Relaxed surfaces of Cu2HgSe2S (Cmc21)

Miller indices refer to the conventional cell with roughly a = 11.8 Å, b = 6.8 Å, c = 6.5 Å. A slab's termination, or an adsorbate's site, needn't be the most stable one. Unless it was free, the lattice is the bulk crystal's, which may come from another functional.

A (110) slab (8 Cu, 4 Hg, 4 S and 8 Se atoms), relaxed in r2SCAN:
24
Lattice="6.5746 0 0 0 6.7813 0 0 0 23.9234" pbc="T T F"
Se 2.084 1.486 7.017
S 5.864 5.491 7.099
Hg 3.613 6.307 7.411
Cu 0.041 0.649 7.716
Se 5.585 2.39 8.918
Cu 3.21 2.269 8.966
Cu 0.02 4.549 8.981
Se 2.358 4.466 9.16
S 2.66 1.049 10.788
Hg 0.1 1.113 11
Se 5.654 5.423 11.012
Cu 3.297 5.681 10.958
Hg 3.388 2.258 12.924
Se 2.366 4.729 12.912
Cu 0.01 4.472 12.966
S 5.947 2.322 13.135
Se 5.645 5.687 14.764
Cu 3.307 5.603 14.942
Se 2.298 0.982 15.005
Cu 6.497 1.102 14.957
Cu 3.329 2.722 16.207
Hg 0.325 3.845 16.512
S 2.577 4.661 16.825
Se 5.371 1.885 16.906

A (010) slab (16 Cu, 8 Hg, 8 S and 16 Se atoms), relaxed in r2SCAN:
48
Lattice="6.5746 0 0 0 11.7567 0 0 0 25.6111" pbc="T T F"
Se 5.615 2.2 6.917
Se 5.615 9.557 6.917
S 6.113 5.878 7.289
Cu 3.544 1.752 7.747
Cu 3.544 10.005 7.747
Hg 3.731 5.878 7.813
S 2.357 0 8.235
Hg 6.284 0 8.153
Cu 6.573 3.913 8.194
Cu 6.573 7.844 8.194
Se 2.374 3.698 8.352
Se 2.374 8.059 8.352
Se 5.638 3.739 10.389
Se 5.638 8.018 10.389
Cu 3.265 3.948 10.545
Cu 3.265 7.809 10.545
Hg 3.255 0 10.682
S 5.83 0 10.733
S 2.638 5.878 11.518
Cu 6.516 1.93 11.626
Hg 0.069 5.878 11.629
Cu 6.516 9.826 11.626
Se 2.287 2.203 11.833
Se 2.287 9.554 11.833
Se 5.575 2.203 13.778
Se 5.575 9.554 13.778
Cu 3.229 1.93 13.985
Hg 3.356 5.878 13.982
Cu 3.229 9.826 13.985
S 5.925 5.878 14.093
S 2.543 0 14.878
Hg 6.543 0 14.93
Cu 6.552 3.948 15.066
Cu 6.552 7.809 15.066
Se 2.35 3.739 15.222
Se 2.35 8.018 15.222
Se 5.661 3.698 17.26
Se 5.661 8.059 17.26
S 5.644 0 17.376
Cu 3.286 3.913 17.417
Cu 3.286 7.844 17.417
Hg 2.996 0 17.458
Hg 0.444 5.878 17.798
Cu 0.257 1.752 17.864
Cu 0.257 10.005 17.864
S 2.826 5.878 18.322
Se 2.328 2.2 18.694
Se 2.328 9.557 18.694

A (310) slab (16 Cu, 8 Hg, 8 S and 16 Se atoms), relaxed in r2SCAN:
48
Lattice="6.5746 0 0 0 11.723 0 0 0 25.6689" pbc="T T F"
Se 2.384 0.252 6.87
S 2.634 7.641 6.927
Se 2.464 3.86 7.37
Hg 0.348 7.857 7.673
Cu 0.327 11.646 7.778
Se 5.661 1.9 8.046
Cu 0.288 3.87 8
Hg 3.168 9.829 8.138
Cu 3.19 5.914 8.211
Cu 3.267 1.883 8.304
Se 5.554 5.716 8.402
S 5.755 9.918 8.448
Se 2.298 6.033 10.437
S 2.625 1.763 10.459
Hg 0.022 1.911 10.576
Cu 6.501 5.819 10.597
Cu 6.501 9.761 10.569
Se 2.294 9.737 10.723
Se 5.587 7.798 11.543
Cu 3.244 11.696 11.632
Hg 3.318 3.914 11.673
Cu 3.234 7.796 11.699
S 5.879 4.055 11.833
Se 5.595 11.512 11.873
Se 2.308 0.189 13.796
S 2.591 7.645 13.836
Cu 6.532 0.005 14.036
Cu 6.521 3.904 13.97
Hg 0.03 7.787 13.995
Se 2.3 3.903 14.126
Se 5.581 1.963 14.946
Cu 3.214 1.939 15.099
Cu 3.213 5.882 15.071
Hg 3.309 9.789 15.093
Se 5.585 5.667 15.232
S 5.912 9.937 15.21
S 2.468 1.782 17.22
Se 2.267 5.985 17.267
Cu 6.555 9.817 17.365
Hg 6.455 1.872 17.531
Cu 6.477 5.786 17.458
Se 2.373 9.8 17.623
Cu 3.575 7.831 17.669
Cu 3.614 0.055 17.891
Hg 3.635 3.844 17.996
Se 5.751 7.841 18.299
S 5.921 4.059 18.742
Se 5.671 11.449 18.799

A (100) slab (8 Cu, 4 Hg, 4 S and 8 Se atoms), relaxed in r2SCAN with the first 8 atoms held:
24
Lattice="6.5746 0 0 0 6.7618 0 0 0 23.9679" pbc="T T F"
Se 2.347 2.355 10.799
Se 5.634 4.407 10.799
Cu 6.57 2.246 11.02
Cu 3.283 4.516 11.02
Hg 3.367 1.152 12.948
S 5.92 1.32 12.948
S 2.633 5.441 12.948
Hg 0.079 5.61 12.948
S 2.545 1.88 6.975
S 5.832 4.882 6.975
Hg 0.316 2.737 7.46
Hg 3.604 4.025 7.46
Cu 3.253 1.103 8.967
Cu 6.54 5.659 8.967
Se 5.607 1.065 9.201
Se 2.32 5.697 9.201
Cu 6.527 2.21 14.93
Cu 3.239 4.552 14.93
Se 2.312 2.375 15.097
Se 5.6 4.387 15.097
Cu 3.398 0.598 16.176
Cu 0.11 6.164 16.176
Se 5.502 1.238 16.817
Se 2.215 5.524 16.817
